Relaxed surfaces of Lu2WO6 (P2/c)

Miller indices refer to the conventional cell with roughly a = 7.5 Å, b = 5.3 Å, c = 11.2 Å, beta = 104.6°. A slab's termination, or an adsorbate's site, needn't be the most stable one. Unless it was free, the lattice is the bulk crystal's, which may come from another functional.

A (013) slab with OH added as an adsorbate (1 H, 24 Lu, 73 O and 12 W atoms, net moment 1 μB), relaxed in r2SCAN with the first 56 atoms held:
110
Lattice="7.5367 0 0 -2.8498 19.1327 0 0 0 24.1476" pbc="T T F"
O 0.908 1.697 6.165
O 3.931 8.71 6.522
O 1.165 12.272 6.935
O 2.435 18.571 6.851
O -0.152 9.823 6.977
O 4.803 5.902 7.079
O 1.274 6.055 7.199
O -0.384 15.309 7.153
O 3.645 15.562 7.299
O -2.424 17.79 7.26
O 3.093 2.74 7.368
O -1.748 11.974 7.409
W 3.452 17.367 7.734
Lu 4.715 1.419 7.799
W 1.297 1.786 7.821
Lu 2.964 4.848 7.783
O -0.947 7.421 7.847
W 4.735 7.736 7.757
Lu 1.105 8.132 7.768
Lu -0.629 5.232 7.875
W -0.063 11.359 7.878
Lu 1.545 14.402 7.885
Lu 3.813 10.906 7.999
Lu -1.965 14.225 8.091
Lu -0.41 17.208 8.12
O 2.581 0.378 8.151
O 0.911 3.639 8.341
O 7.092 1.299 8.364
O 3.359 12.993 8.446
O 1.935 10.072 8.492
O 1.644 16.561 8.466
O 5.295 3.678 8.694
O 3.351 7.104 8.811
O 4.973 9.237 8.854
O -0.037 13.334 8.895
O -1.802 16.069 9.388
O 3.512 17.977 9.48
O -0.319 10.897 9.719
O 4.72 1.447 9.876
O 3.163 4.511 9.925
O 0.975 7.874 9.901
O -0.278 5.522 9.998
O 2.246 14.481 10.11
O 1.374 1.738 10.202
O 3.85 11.172 10.193
O 5.157 13.522 10.211
O 0.049 17.509 10.411
W 4.833 3.439 10.505
W 3.398 13.055 10.454
Lu 6.894 0.771 10.586
Lu 1.148 3.845 10.624
Lu 1.731 9.948 10.649
O 5.67 7.422 10.669
Lu 2.127 16.665 10.674
Lu 2.956 0.514 10.998
O 6.553 3.04 10.979
Lu 3.559 6.578 11.021
Lu -0.305 12.921 10.969
W -0.136 7.02 11.137
Lu 5.326 9.643 11.06
O 1.775 12.12 11.228
W -1.564 16.575 11.167
O 3.299 8.691 11.364
O 4.213 16.111 11.416
O -1.998 18.436 11.453
O -0.462 15.122 11.564
O 4.947 4.896 11.667
O 1.544 5.934 11.688
O 3.709 2.553 11.751
O -0.071 8.925 11.863
O 2.116 18.575 11.964
O -1.7 11.637 12.171
O 3.64 13.554 12.257
O 7.192 1.227 12.78
O 1.315 3.339 12.824
O 1.914 16.011 12.766
O -0.572 6.594 12.908
O 2.793 0.353 13.179
O 5.042 9.151 13.211
O 0.195 13.038 13.24
O -1.565 16.634 13.219
O 3.707 6.821 13.272
O 2.273 10.214 13.286
Lu 2.242 12.366 13.437
Lu 3.957 15.425 13.508
Lu -2.014 18.794 13.669
Lu 1.713 5.649 13.835
W 3.26 8.702 13.763
Lu 0.131 15.223 13.751
W 1.864 18.297 13.826
Lu 3.584 2.413 13.869
W -0.053 2.754 13.93
O 5.647 3.093 13.869
W -1.631 12.201 13.912
Lu 5.31 5.391 13.959
Lu -0.504 8.649 14.031
O 1.535 7.803 14.165
O 3.555 17.64 14.218
O -1.81 14.07 14.332
O 4.227 11.918 14.423
O 3.379 4.436 14.478
O 2.222 14.449 14.492
O 4.814 0.669 14.74
O 0.006 4.475 14.692
O 0.683 17.279 14.7
O -0.707 10.932 14.769
O 0.756 1.642 15.073
O 5.961 7.134 15.246
O 3.655 8.891 15.419
H 5.287 7.538 15.808

A (013) slab (24 Lu, 72 O and 12 W atoms), relaxed in r2SCAN with the first 56 atoms held:
108
Lattice="7.5367 0 0 -2.8498 19.1327 0 0 0 24.1476" pbc="T T F"
O 0.908 1.697 6.165
O 3.931 8.71 6.522
O 1.165 12.272 6.935
O 2.435 18.571 6.851
O -0.152 9.823 6.977
O 4.803 5.902 7.079
O 1.274 6.055 7.199
O -0.384 15.309 7.153
O 3.645 15.562 7.299
O -2.424 17.79 7.26
O 3.093 2.74 7.368
O -1.748 11.974 7.409
W 3.452 17.367 7.734
Lu 4.715 1.419 7.799
W 1.297 1.786 7.821
Lu 2.964 4.848 7.783
O -0.947 7.421 7.847
W 4.735 7.736 7.757
Lu 1.105 8.132 7.768
Lu -0.629 5.232 7.875
W -0.063 11.359 7.878
Lu 1.545 14.402 7.885
Lu 3.813 10.906 7.999
Lu -1.965 14.225 8.091
Lu -0.41 17.208 8.12
O 2.581 0.378 8.151
O 0.911 3.639 8.341
O 7.092 1.299 8.364
O 3.359 12.993 8.446
O 1.935 10.072 8.492
O 1.644 16.561 8.466
O 5.295 3.678 8.694
O 3.351 7.104 8.811
O 4.973 9.237 8.854
O -0.037 13.334 8.895
O -1.802 16.069 9.388
O 3.512 17.977 9.48
O -0.319 10.897 9.719
O 4.72 1.447 9.876
O 3.163 4.511 9.925
O 0.975 7.874 9.901
O -0.278 5.522 9.998
O 2.246 14.481 10.11
O 1.374 1.738 10.202
O 3.85 11.172 10.193
O 5.157 13.522 10.211
O 0.049 17.509 10.411
W 4.833 3.439 10.505
W 3.398 13.055 10.454
Lu 6.894 0.771 10.586
Lu 1.148 3.845 10.624
Lu 1.731 9.948 10.649
O 5.67 7.422 10.669
Lu 2.127 16.665 10.674
Lu 2.956 0.514 10.998
O 6.553 3.04 10.979
Lu 3.539 6.616 11.023
Lu -0.29 12.93 10.974
W -0.146 7.022 11.143
Lu 5.33 9.69 11.062
O 1.788 12.085 11.236
W -1.56 16.539 11.194
O 3.313 8.724 11.448
O 4.217 16.073 11.436
O -0.409 15.113 11.538
O -2.012 18.422 11.455
O 3.713 2.586 11.747
O 4.965 4.939 11.65
O 1.523 5.95 11.723
O -0.032 9.015 11.772
O 2.157 18.697 11.928
O -1.675 11.618 12.167
O 3.639 13.526 12.26
O 7.252 1.225 12.794
O 1.337 3.358 12.837
O 1.873 16.261 12.753
O -0.608 6.784 12.953
O 2.754 0.387 13.157
O 0.193 13.034 13.182
O -1.522 16.602 13.201
O 3.777 6.822 13.307
O 5.133 9.162 13.282
O 2.106 10.085 13.494
Lu 2.247 12.387 13.527
Lu 3.801 15.371 13.556
Lu -1.976 18.689 13.649
O 5.635 3.04 13.802
Lu 5.318 5.23 13.772
W 3.39 8.676 13.824
Lu -0.029 9.042 13.848
Lu 0.291 15.192 13.762
W 1.899 18.236 13.77
Lu 3.584 2.33 13.88
W -0.047 2.726 13.891
Lu 1.724 5.613 13.865
W -1.615 12.228 13.913
O 3.584 17.621 14.238
O 1.595 7.722 14.277
O -1.807 14.034 14.349
O 3.414 4.406 14.449
O 4.261 11.806 14.388
O 2.22 14.285 14.495
O -0.114 4.56 14.569
O 4.841 0.639 14.672
O 0.673 17.322 14.713
O -0.597 11.025 14.796
O 0.757 1.751 15.127
O 3.779 8.768 15.479

A (013) slab (24 Lu, 72 O and 12 W atoms), relaxed in HSE06+D4 with the first 56 atoms held:
108
Lattice="7.5367 0 0 -2.8498 19.1327 0 0 0 24.1476" pbc="T T F"
O 0.908 1.697 6.165
O 3.931 8.71 6.522
O 1.165 12.272 6.935
O 2.435 18.571 6.851
O -0.152 9.823 6.977
O 4.803 5.902 7.079
O 1.274 6.055 7.199
O -0.384 15.309 7.153
O 3.645 15.562 7.299
O -2.424 17.79 7.26
O 3.093 2.74 7.368
O -1.748 11.974 7.409
W 3.452 17.367 7.734
Lu 4.715 1.419 7.799
W 1.297 1.786 7.821
Lu 2.964 4.848 7.783
O -0.947 7.421 7.847
W 4.735 7.736 7.757
Lu 1.105 8.132 7.768
Lu -0.629 5.232 7.875
W -0.063 11.359 7.878
Lu 1.545 14.402 7.885
Lu 3.813 10.906 7.999
Lu -1.965 14.225 8.091
Lu -0.41 17.208 8.12
O 2.581 0.378 8.151
O 0.911 3.639 8.341
O 7.092 1.299 8.364
O 3.359 12.993 8.446
O 1.935 10.072 8.492
O 1.644 16.561 8.466
O 5.295 3.678 8.694
O 3.351 7.104 8.811
O 4.973 9.237 8.854
O -0.037 13.334 8.895
O -1.802 16.069 9.388
O 3.512 17.977 9.48
O -0.319 10.897 9.719
O 4.72 1.447 9.876
O 3.163 4.511 9.925
O 0.975 7.874 9.901
O -0.278 5.522 9.998
O 2.246 14.481 10.11
O 1.374 1.738 10.202
O 3.85 11.172 10.193
O 5.157 13.522 10.211
O 0.049 17.509 10.411
W 4.833 3.439 10.505
W 3.398 13.055 10.454
Lu 6.894 0.771 10.586
Lu 1.148 3.845 10.624
Lu 1.731 9.948 10.649
O 5.67 7.422 10.669
Lu 2.127 16.665 10.674
Lu 2.956 0.514 10.998
O 6.553 3.04 10.979
Lu 3.535 6.614 11.012
Lu -0.289 12.934 10.963
W -0.15 7.022 11.125
Lu 5.331 9.69 11.055
O 1.8 12.091 11.223
W -1.559 16.537 11.18
O 4.228 16.073 11.425
O -2.007 18.41 11.446
O 3.31 8.72 11.452
O -0.407 15.127 11.525
O 4.966 4.933 11.63
O 3.718 2.592 11.732
O 1.516 5.953 11.706
O -0.038 9.007 11.754
O 2.144 18.696 11.932
O -1.665 11.619 12.162
O 3.64 13.522 12.242
O 7.261 1.222 12.793
O 1.332 3.355 12.831
O 1.885 16.269 12.752
O -0.602 6.784 12.924
O 2.742 0.404 13.15
O 0.195 13.031 13.162
O -1.526 16.594 13.181
O 3.776 6.818 13.285
O 5.126 9.156 13.263
O 2.112 10.079 13.465
Lu 2.25 12.379 13.516
Lu 3.805 15.368 13.54
Lu -1.972 18.673 13.635
Lu 0.295 15.189 13.747
O 5.64 3.039 13.787
Lu 5.318 5.233 13.753
Lu 1.726 5.611 13.845
W 3.388 8.67 13.785
Lu -0.028 9.035 13.829
W 1.903 18.228 13.758
Lu 3.59 2.329 13.868
W -0.053 2.728 13.87
W -1.603 12.227 13.896
O 1.601 7.723 14.238
O 3.579 17.619 14.229
O -1.79 14.022 14.33
O 3.42 4.405 14.429
O 4.281 11.811 14.365
O -0.121 4.563 14.531
O 2.221 14.281 14.471
O 4.842 0.625 14.649
O 0.665 17.332 14.685
O -0.59 11.027 14.772
O 0.726 1.791 15.13
O 3.772 8.76 15.434

A (013) slab with OH added as an adsorbate (1 H, 24 Lu, 73 O and 12 W atoms, net moment 1 μB), relaxed in HSE06+D4 with the first 56 atoms held:
110
Lattice="7.5367 0 0 -2.8498 19.1327 0 0 0 24.1476" pbc="T T F"
O 0.908 1.697 6.165
O 3.931 8.71 6.522
O 1.165 12.272 6.935
O 2.435 18.571 6.851
O -0.152 9.823 6.977
O 4.803 5.902 7.079
O 1.274 6.055 7.199
O -0.384 15.309 7.153
O 3.645 15.562 7.299
O -2.424 17.79 7.26
O 3.093 2.74 7.368
O -1.748 11.974 7.409
W 3.452 17.367 7.734
Lu 4.715 1.419 7.799
W 1.297 1.786 7.821
Lu 2.964 4.848 7.783
O -0.947 7.421 7.847
W 4.735 7.736 7.757
Lu 1.105 8.132 7.768
Lu -0.629 5.232 7.875
W -0.063 11.359 7.878
Lu 1.545 14.402 7.885
Lu 3.813 10.906 7.999
Lu -1.965 14.225 8.091
Lu -0.41 17.208 8.12
O 2.581 0.378 8.151
O 0.911 3.639 8.341
O 7.092 1.299 8.364
O 3.359 12.993 8.446
O 1.935 10.072 8.492
O 1.644 16.561 8.466
O 5.295 3.678 8.694
O 3.351 7.104 8.811
O 4.973 9.237 8.854
O -0.037 13.334 8.895
O -1.802 16.069 9.388
O 3.512 17.977 9.48
O -0.319 10.897 9.719
O 4.72 1.447 9.876
O 3.163 4.511 9.925
O 0.975 7.874 9.901
O -0.278 5.522 9.998
O 2.246 14.481 10.11
O 1.374 1.738 10.202
O 3.85 11.172 10.193
O 5.157 13.522 10.211
O 0.049 17.509 10.411
W 4.833 3.439 10.505
W 3.398 13.055 10.454
Lu 6.894 0.771 10.586
Lu 1.148 3.845 10.624
Lu 1.731 9.948 10.649
O 5.67 7.422 10.669
Lu 2.127 16.665 10.674
Lu 2.956 0.514 10.998
O 6.553 3.04 10.979
Lu 3.557 6.574 11.011
Lu -0.301 12.93 10.959
W -0.139 7.019 11.119
Lu 5.332 9.644 11.052
O 1.785 12.123 11.213
W -1.563 16.579 11.152
O 3.297 8.686 11.373
O 4.224 16.117 11.402
O -1.99 18.43 11.444
O 4.95 4.889 11.648
O -0.467 15.138 11.55
O 3.714 2.559 11.736
O 1.537 5.937 11.672
O -0.077 8.918 11.841
O 2.11 18.578 11.96
O -1.686 11.643 12.164
O 3.635 13.55 12.241
O 7.206 1.228 12.772
O 1.315 3.337 12.815
O 1.924 16.001 12.768
O -0.57 6.596 12.88
O 2.797 0.36 13.173
O 5.044 9.147 13.19
O 2.273 10.207 13.25
O 0.202 13.047 13.221
O -1.569 16.635 13.198
O 3.709 6.817 13.253
Lu 2.243 12.348 13.42
Lu 3.965 15.435 13.484
W 3.261 8.696 13.713
Lu 0.126 15.234 13.73
Lu -2.007 18.79 13.658
Lu 1.721 5.646 13.816
W 1.868 18.29 13.807
Lu 3.596 2.411 13.857
W -0.051 2.753 13.907
O 5.659 3.087 13.85
Lu 5.318 5.39 13.942
W -1.621 12.207 13.893
Lu -0.5 8.645 14.003
O 1.542 7.805 14.118
O 3.553 17.642 14.2
O -1.802 14.065 14.309
O 4.245 11.92 14.393
O 3.39 4.435 14.458
O 2.23 14.446 14.502
O 4.824 0.654 14.714
O 0.004 4.472 14.657
O -0.696 10.953 14.749
O 0.681 17.289 14.674
O 0.745 1.66 15.06
O 5.963 7.136 15.229
O 3.647 8.889 15.363
H 5.281 7.544 15.774
